Relaxed structures from a DFT study of the etch step (*O)3SiH + HF(g) + H2O(g) → (*O)3SiF + H2(g) + H2O(g) (HF replacing H, with H2O as the proton's relay) on α-cristobalite SiO2(101) with 4.9 single silanols per nm²

They can include metastable forms, forms that only their symmetry keeps from distorting, and reference structures, such as a clean host or a free molecule. Many lattices were held, and may come from another functional. Learned potentials proposed many of the starting structures, and made any amorphous part.

A slab (1 F, 19 H, 64 O and 32 Si atoms), relaxed in r2SCAN+rVV10 with the first 40 atoms held:
116
Lattice="12.8567 0 0 -2.0524 12.6918 0 0 0 25" pbc="T T F"
H 7.08 2.814 6
H 3.353 5.987 6
H -0.375 9.16 6
H 8.755 12.333 6
H 1.73 0.184 6.474
H 10.859 3.357 6.474
H 7.132 6.53 6.474
H 3.405 9.703 6.474
O 5.86 1.102 7.332
O 2.133 4.275 7.332
O 11.262 7.448 7.332
O 7.535 10.621 7.332
Si 6.589 2.542 7.355
Si 2.862 5.715 7.355
Si -0.866 8.888 7.355
Si 8.264 12.061 7.355
Si 2.254 0.295 7.843
O 9.267 0.518 7.774
Si 11.383 3.467 7.843
O 5.539 3.691 7.774
Si 7.656 6.64 7.843
O 1.812 6.864 7.774
Si 3.929 9.813 7.843
O 10.941 10.037 7.774
O 0 2.816 7.898
O 9.129 5.989 7.898
O 5.402 9.162 7.898
O 1.675 12.335 7.898
Si 5.232 0.017 8.345
O 2.383 1.84 8.29
Si 1.505 3.19 8.345
O 11.512 5.013 8.29
Si 10.634 6.363 8.345
O 7.785 8.186 8.29
Si 6.907 9.536 8.345
O 4.058 11.358 8.29
O 7.806 2.577 8.414
O 4.078 5.75 8.414
O 0.351 8.923 8.414
O 9.481 12.096 8.414
Si 9.109 1.722 8.849
O 10.409 2.679 8.864
Si 5.378 4.89 8.852
O 6.678 5.849 8.866
Si 1.651 8.067 8.858
O 2.956 9.02 8.866
Si 10.776 11.237 8.852
O -0.773 12.188 8.867
O 5.269 0.638 9.832
O 1.534 3.833 9.824
O 10.665 7.012 9.819
O 6.896 10.175 9.829
O 8.937 1.148 10.347
O 5.188 4.292 10.342
O 10.528 10.666 10.341
O 1.469 7.519 10.371
O 0.109 2.14 11.231
O 9.166 5.36 11.202
Si 4.595 0.396 11.275
Si 0.871 3.571 11.266
Si 9.976 6.762 11.25
O 5.461 8.536 11.294
Si 6.248 9.956 11.288
O 1.747 11.678 11.255
O 3.573 1.613 11.572
O -0.162 4.767 11.6
O 8.965 7.975 11.582
O 5.244 11.163 11.658
Si 9.423 1.391 11.873
Si 5.658 4.501 11.879
Si 1.908 7.715 11.92
Si 11.048 10.844 11.865
O -0.341 10.199 12.004
O 10.884 0.765 12.138
O 7.138 3.911 12.135
O 9.548 2.963 12.224
O 5.761 6.076 12.224
O 3.384 7.108 12.185
O -1.668 12.404 12.265
O 5.742 0.431 12.417
Si 12.439 1.109 12.376
O 2.03 3.596 12.396
Si 8.682 4.317 12.353
O 11.127 6.754 12.387
Si 4.94 7.452 12.381
O 2.013 9.268 12.354
O 7.431 9.97 12.39
Si 1.169 10.652 12.374
Si 3.345 2.713 12.741
Si -0.407 5.891 12.745
Si 8.736 9.085 12.74
O 8.355 0.648 12.826
O 4.614 3.717 12.834
O 0.859 6.892 12.839
O 10.021 10.06 12.846
Si 5.047 12.317 12.794
O -0.176 1.798 13.834
O 8.913 5.013 13.811
O 1.301 11.435 13.785
O 5.202 8.053 13.886
O 3.009 1.951 14.14
H 9.821 4.968 14.147
H 6.138 8.16 14.129
O 8.346 8.341 14.141
H 4.911 11.721 14.126
H 3.307 1.033 14.218
H 0.733 1.756 14.166
O -0.771 5.164 14.157
H -0.391 4.292 14.319
H 8.719 7.463 14.293
H 1.3 10.877 14.595
H 4.092 8.43 15.196
H 2.254 9.298 15.843
F 1.388 9.77 15.802
O 3.546 8.621 15.991
H 4.124 9.085 16.604

A slab (1 F, 19 H, 64 O and 32 Si atoms), relaxed in r2SCAN+rVV10 with the first 40 atoms held:
116
Lattice="12.8567 0 0 -2.0524 12.6918 0 0 0 25" pbc="T T F"
H 7.08 2.814 6
H 3.353 5.987 6
H -0.375 9.16 6
H 8.755 12.333 6
H 1.73 0.184 6.474
H 10.859 3.357 6.474
H 7.132 6.53 6.474
H 3.405 9.703 6.474
O 5.86 1.102 7.332
O 2.133 4.275 7.332
O 11.262 7.448 7.332
O 7.535 10.621 7.332
Si 6.589 2.542 7.355
Si 2.862 5.715 7.355
Si -0.866 8.888 7.355
Si 8.264 12.061 7.355
Si 2.254 0.295 7.843
O 9.267 0.518 7.774
Si 11.383 3.467 7.843
O 5.539 3.691 7.774
Si 7.656 6.64 7.843
O 1.812 6.864 7.774
Si 3.929 9.813 7.843
O 10.941 10.037 7.774
O 0 2.816 7.898
O 9.129 5.989 7.898
O 5.402 9.162 7.898
O 1.675 12.335 7.898
Si 5.232 0.017 8.345
O 2.383 1.84 8.29
Si 1.505 3.19 8.345
O 11.512 5.013 8.29
Si 10.634 6.363 8.345
O 7.785 8.186 8.29
Si 6.907 9.536 8.345
O 4.058 11.358 8.29
O 7.806 2.577 8.414
O 4.078 5.75 8.414
O 0.351 8.923 8.414
O 9.481 12.096 8.414
Si 9.11 1.723 8.845
O 10.409 2.679 8.865
Si 5.378 4.892 8.856
O 6.68 5.849 8.865
Si 1.648 8.065 8.852
O 2.955 9.017 8.868
Si 10.778 11.237 8.853
O -0.773 12.19 8.866
O 5.269 0.629 9.838
O 1.54 3.834 9.822
O 10.667 7.015 9.817
O 6.894 10.159 9.838
O 8.944 1.147 10.344
O 1.426 7.488 10.345
O 10.547 10.669 10.345
O 5.194 4.316 10.357
O 0.135 2.123 11.224
O 9.177 5.359 11.196
Si 4.598 0.375 11.282
Si 0.883 3.56 11.265
Si 9.986 6.761 11.251
O 5.48 8.513 11.329
Si 6.276 9.924 11.309
O 1.767 11.652 11.266
O 3.582 1.588 11.601
O -0.164 4.741 11.605
O 8.976 7.969 11.593
O 5.272 11.139 11.684
Si 9.452 1.4 11.86
Si 5.671 4.507 11.896
Si 1.911 7.664 11.879
Si 11.076 10.838 11.869
O -0.312 10.197 12.01
O 10.905 0.762 12.128
O 7.153 3.909 12.129
O 3.383 7.031 12.069
O 9.569 2.967 12.217
Si 8.695 4.32 12.349
O 5.771 6.071 12.293
O 2.049 9.216 12.301
O -1.643 12.397 12.276
O 5.761 0.412 12.417
Si 12.463 1.1 12.375
O 2.046 3.591 12.39
O 11.142 6.744 12.381
Si 4.907 7.43 12.396
O 7.46 9.957 12.405
Si 1.209 10.601 12.382
Si -0.401 5.872 12.744
Si 5.085 12.337 12.745
O 8.38 0.657 12.814
Si 3.355 2.709 12.751
O 4.634 3.697 12.839
O 0.874 6.863 12.83
Si 8.767 9.074 12.763
O 10.05 10.054 12.842
O -0.168 1.803 13.828
O 8.926 5.011 13.808
O 1.374 11.28 13.837
O 4.976 8.058 13.901
H 9.832 4.966 14.149
H 0.734 1.75 14.18
O 2.999 1.974 14.16
O -0.766 5.152 14.159
O 8.428 8.339 14.172
F 4.96 11.728 14.204
H 3.351 1.086 14.303
H -0.402 4.272 14.316
H 8.738 7.433 14.289
H 5.856 8.193 14.276
H 1.945 10.759 14.465
H 8.221 11.982 14.698
H 3.518 9.182 14.84
H 8.381 11.482 15.227
O 3.097 9.9 15.34
H 3.806 10.549 15.426

A slab (1 F, 19 H, 64 O and 32 Si atoms), relaxed in r2SCAN+rVV10 with the first 40 atoms held:
116
Lattice="12.8567 0 0 -2.0524 12.6918 0 0 0 25" pbc="T T F"
H 7.08 2.814 6
H 3.353 5.987 6
H -0.375 9.16 6
H 8.755 12.333 6
H 1.73 0.184 6.474
H 10.859 3.357 6.474
H 7.132 6.53 6.474
H 3.405 9.703 6.474
O 5.86 1.102 7.332
O 2.133 4.275 7.332
O 11.262 7.448 7.332
O 7.535 10.621 7.332
Si 6.589 2.542 7.355
Si 2.862 5.715 7.355
Si -0.866 8.888 7.355
Si 8.264 12.061 7.355
Si 2.254 0.295 7.843
O 9.267 0.518 7.774
Si 11.383 3.467 7.843
O 5.539 3.691 7.774
Si 7.656 6.64 7.843
O 1.812 6.864 7.774
Si 3.929 9.813 7.843
O 10.941 10.037 7.774
O 0 2.816 7.898
O 9.129 5.989 7.898
O 5.402 9.162 7.898
O 1.675 12.335 7.898
Si 5.232 0.017 8.345
O 2.383 1.84 8.29
Si 1.505 3.19 8.345
O 11.512 5.013 8.29
Si 10.634 6.363 8.345
O 7.785 8.186 8.29
Si 6.907 9.536 8.345
O 4.058 11.358 8.29
O 7.806 2.577 8.414
O 4.078 5.75 8.414
O 0.351 8.923 8.414
O 9.481 12.096 8.414
Si 9.109 1.722 8.85
O 10.409 2.679 8.864
Si 5.378 4.89 8.853
O 6.679 5.849 8.866
Si 1.648 8.067 8.851
O 2.957 9.015 8.869
Si 10.777 11.238 8.852
O -0.773 12.189 8.866
O 5.275 0.64 9.831
O 1.548 3.835 9.822
O 10.673 7.011 9.82
O 6.895 10.16 9.836
O 5.186 4.301 10.347
O 10.539 10.669 10.344
O 8.939 1.154 10.35
O 1.432 7.504 10.355
O 0.132 2.132 11.222
O 9.196 5.353 11.212
Si 4.616 0.388 11.279
Si 0.894 3.561 11.265
Si 9.999 6.758 11.258
O 5.488 8.526 11.341
Si 6.273 9.948 11.309
O 1.778 11.664 11.255
O 3.585 1.596 11.585
O -0.14 4.758 11.601
O 8.99 7.967 11.601
O 5.266 11.153 11.678
Si 9.436 1.388 11.875
Si 5.671 4.495 11.881
Si 1.916 7.699 11.884
Si 11.07 10.844 11.865
O -0.317 10.198 11.995
O 10.902 0.762 12.12
O 7.154 3.904 12.11
O 3.385 7.063 12.102
O 9.565 2.957 12.239
O 5.772 6.065 12.252
O 2.029 9.244 12.331
O -1.646 12.403 12.271
O 5.767 0.43 12.414
Si 12.455 1.105 12.369
O 2.052 3.591 12.394
Si 8.694 4.31 12.353
O 11.164 6.747 12.385
Si 4.928 7.429 12.388
O 7.465 9.968 12.398
Si 1.195 10.638 12.371
Si 3.362 2.702 12.748
Si -0.382 5.874 12.747
O 8.377 0.641 12.832
O 4.635 3.702 12.838
Si 8.766 9.08 12.76
O 10.05 10.059 12.848
Si 5.067 12.312 12.809
O 0.898 6.876 12.857
O -0.172 1.811 13.821
O 8.897 5.01 13.813
O 1.341 11.399 13.787
O 5.013 7.997 13.919
H 4.923 11.728 14.144
H 0.728 1.747 14.177
O 3.015 1.957 14.151
H 9.784 4.935 14.193
O -0.702 5.154 14.171
O 8.408 8.346 14.167
H 3.342 1.053 14.263
H -0.393 4.246 14.288
H 8.734 7.448 14.297
H 5.891 8.159 14.29
H 1.361 10.841 14.6
H 2.037 7.141 14.698
H 3.449 7.772 14.897
O 2.572 7.661 15.313
H 1.915 8.924 15.622
F 1.447 9.776 15.824

A slab (1 F, 19 H, 64 O and 32 Si atoms), relaxed in r2SCAN+rVV10 with the first 40 atoms held:
116
Lattice="12.8567 0 0 -2.0524 12.6918 0 0 0 25" pbc="T T F"
H 7.08 2.814 6
H 3.353 5.987 6
H -0.375 9.16 6
H 8.755 12.333 6
H 1.73 0.184 6.474
H 10.859 3.357 6.474
H 7.132 6.53 6.474
H 3.405 9.703 6.474
O 5.86 1.102 7.332
O 2.133 4.275 7.332
O 11.262 7.448 7.332
O 7.535 10.621 7.332
Si 6.589 2.542 7.355
Si 2.862 5.715 7.355
Si -0.866 8.888 7.355
Si 8.264 12.061 7.355
Si 2.254 0.295 7.843
O 9.267 0.518 7.774
Si 11.383 3.467 7.843
O 5.539 3.691 7.774
Si 7.656 6.64 7.843
O 1.812 6.864 7.774
Si 3.929 9.813 7.843
O 10.941 10.037 7.774
O 0 2.816 7.898
O 9.129 5.989 7.898
O 5.402 9.162 7.898
O 1.675 12.335 7.898
Si 5.232 0.017 8.345
O 2.383 1.84 8.29
Si 1.505 3.19 8.345
O 11.512 5.013 8.29
Si 10.634 6.363 8.345
O 7.785 8.186 8.29
Si 6.907 9.536 8.345
O 4.058 11.358 8.29
O 7.806 2.577 8.414
O 4.078 5.75 8.414
O 0.351 8.923 8.414
O 9.481 12.096 8.414
Si 9.108 1.721 8.849
O 10.409 2.679 8.864
Si 5.378 4.89 8.853
O 6.679 5.849 8.867
Si 1.649 8.067 8.852
O 2.957 9.015 8.869
Si 10.776 11.238 8.853
O -0.773 12.188 8.866
O 5.275 0.64 9.83
O 1.549 3.836 9.821
O 10.671 7.01 9.821
O 6.897 10.163 9.835
O 8.938 1.151 10.349
O 5.187 4.299 10.345
O 10.536 10.671 10.345
O 1.434 7.506 10.357
O 0.132 2.134 11.221
O 9.194 5.354 11.216
Si 4.616 0.389 11.278
Si 0.894 3.562 11.264
Si 9.999 6.759 11.261
O 5.488 8.528 11.333
Si 6.272 9.949 11.305
O 1.777 11.666 11.252
O 3.586 1.598 11.585
O -0.139 4.76 11.598
O 8.992 7.968 11.606
O 5.264 11.153 11.675
Si 9.436 1.385 11.873
Si 5.671 4.495 11.879
Si 1.915 7.702 11.887
Si 11.068 10.846 11.865
O -0.319 10.199 11.993
O 10.902 0.761 12.119
O 7.153 3.904 12.112
O 3.386 7.069 12.111
O 9.565 2.956 12.235
O 5.773 6.067 12.244
O 2.027 9.247 12.334
O -1.646 12.405 12.271
O 5.766 0.429 12.415
Si 12.455 1.107 12.367
O 2.052 3.592 12.394
Si 8.693 4.308 12.355
O 11.165 6.747 12.388
Si 4.932 7.432 12.384
O 7.463 9.97 12.396
Si 1.193 10.641 12.369
Si 3.363 2.704 12.748
Si -0.381 5.872 12.748
O 8.377 0.638 12.831
O 4.634 3.705 12.837
Si 8.764 9.084 12.762
Si 5.066 12.311 12.807
O 0.898 6.876 12.858
O 10.05 10.062 12.85
O -0.173 1.816 13.819
O 8.898 5.001 13.818
O 1.336 11.406 13.784
O 5.033 8.004 13.913
H 4.923 11.724 14.141
H 0.726 1.751 14.176
O 3.016 1.96 14.152
H 9.787 4.929 14.193
O -0.7 5.146 14.168
O 8.396 8.358 14.17
H 3.343 1.056 14.263
H -0.401 4.233 14.275
H 8.75 7.475 14.326
H 5.916 8.158 14.276
H 1.34 10.846 14.596
H 2.08 7.154 14.706
H 3.478 7.812 14.903
O 2.602 7.691 15.317
H 1.9 8.932 15.608
F 1.395 9.763 15.803

A slab (1 F, 19 H, 64 O and 32 Si atoms), relaxed in r2SCAN+rVV10 with the first 40 atoms held:
116
Lattice="12.8567 0 0 -2.0524 12.6918 0 0 0 25" pbc="T T F"
H 7.08 2.814 6
H 3.353 5.987 6
H -0.375 9.16 6
H 8.755 12.333 6
H 1.73 0.184 6.474
H 10.859 3.357 6.474
H 7.132 6.53 6.474
H 3.405 9.703 6.474
O 5.86 1.102 7.332
O 2.133 4.275 7.332
O 11.262 7.448 7.332
O 7.535 10.621 7.332
Si 6.589 2.542 7.355
Si 2.862 5.715 7.355
Si -0.866 8.888 7.355
Si 8.264 12.061 7.355
Si 2.254 0.295 7.843
O 9.267 0.518 7.774
Si 11.383 3.467 7.843
O 5.539 3.691 7.774
Si 7.656 6.64 7.843
O 1.812 6.864 7.774
Si 3.929 9.813 7.843
O 10.941 10.037 7.774
O 0 2.816 7.898
O 9.129 5.989 7.898
O 5.402 9.162 7.898
O 1.675 12.335 7.898
Si 5.232 0.017 8.345
O 2.383 1.84 8.29
Si 1.505 3.19 8.345
O 11.512 5.013 8.29
Si 10.634 6.363 8.345
O 7.785 8.186 8.29
Si 6.907 9.536 8.345
O 4.058 11.358 8.29
O 7.806 2.577 8.414
O 4.078 5.75 8.414
O 0.351 8.923 8.414
O 9.481 12.096 8.414
Si 9.108 1.721 8.848
O 10.409 2.679 8.864
Si 5.378 4.89 8.852
O 6.678 5.849 8.867
Si 1.651 8.067 8.859
O 2.957 9.018 8.866
Si 10.776 11.237 8.851
O -0.773 12.188 8.867
O 5.27 0.637 9.832
O 1.537 3.834 9.823
O 10.665 7.008 9.821
O 6.897 10.17 9.832
O 8.935 1.147 10.346
O 5.186 4.292 10.342
O 10.531 10.666 10.342
O 1.459 7.525 10.371
O 0.117 2.128 11.221
O 9.166 5.352 11.202
O 1.76 11.66 11.248
Si 4.6 0.383 11.274
Si 0.874 3.561 11.264
Si 9.976 6.755 11.252
O 5.477 8.523 11.303
Si 6.256 9.949 11.293
O 3.571 1.594 11.577
O -0.166 4.75 11.602
O 8.966 7.967 11.587
O 5.246 11.15 11.665
Si 9.424 1.384 11.872
Si 5.659 4.491 11.878
Si 1.906 7.707 11.921
Si 11.054 10.841 11.865
O -0.334 10.197 12.003
O 10.888 0.759 12.129
O 7.139 3.899 12.129
O 9.551 2.955 12.23
O 5.762 6.063 12.237
O 3.384 7.09 12.151
O -1.663 12.399 12.271
O 5.748 0.423 12.415
Si 12.442 1.103 12.369
O 2.033 3.585 12.394
Si 8.681 4.308 12.351
O 11.126 6.739 12.39
Si 4.936 7.438 12.375
O 2.015 9.256 12.371
O 7.438 9.965 12.396
Si 1.177 10.645 12.376
Si 3.346 2.699 12.74
Si -0.407 5.877 12.743
Si 8.743 9.078 12.746
O 8.36 0.637 12.825
O 4.616 3.702 12.833
O 0.857 6.879 12.833
O 10.028 10.055 12.842
Si 5.051 12.307 12.799
O -0.178 1.804 13.823
O 8.906 5.005 13.81
O 1.306 11.446 13.776
O 5.136 8.034 13.892
O 3.008 1.945 14.143
O 8.369 8.338 14.149
H 4.912 11.718 14.132
H 3.304 1.025 14.221
H 0.729 1.754 14.161
H 9.812 4.959 14.15
O -0.754 5.15 14.161
H 6.047 8.201 14.177
H -0.405 4.26 14.293
H 8.719 7.449 14.287
H 1.387 10.933 14.611
H 3.737 8.032 14.933
O 2.857 7.961 15.363
H 2.153 9.195 15.726
F 1.648 10.013 15.943
H 2.945 7.314 16.068
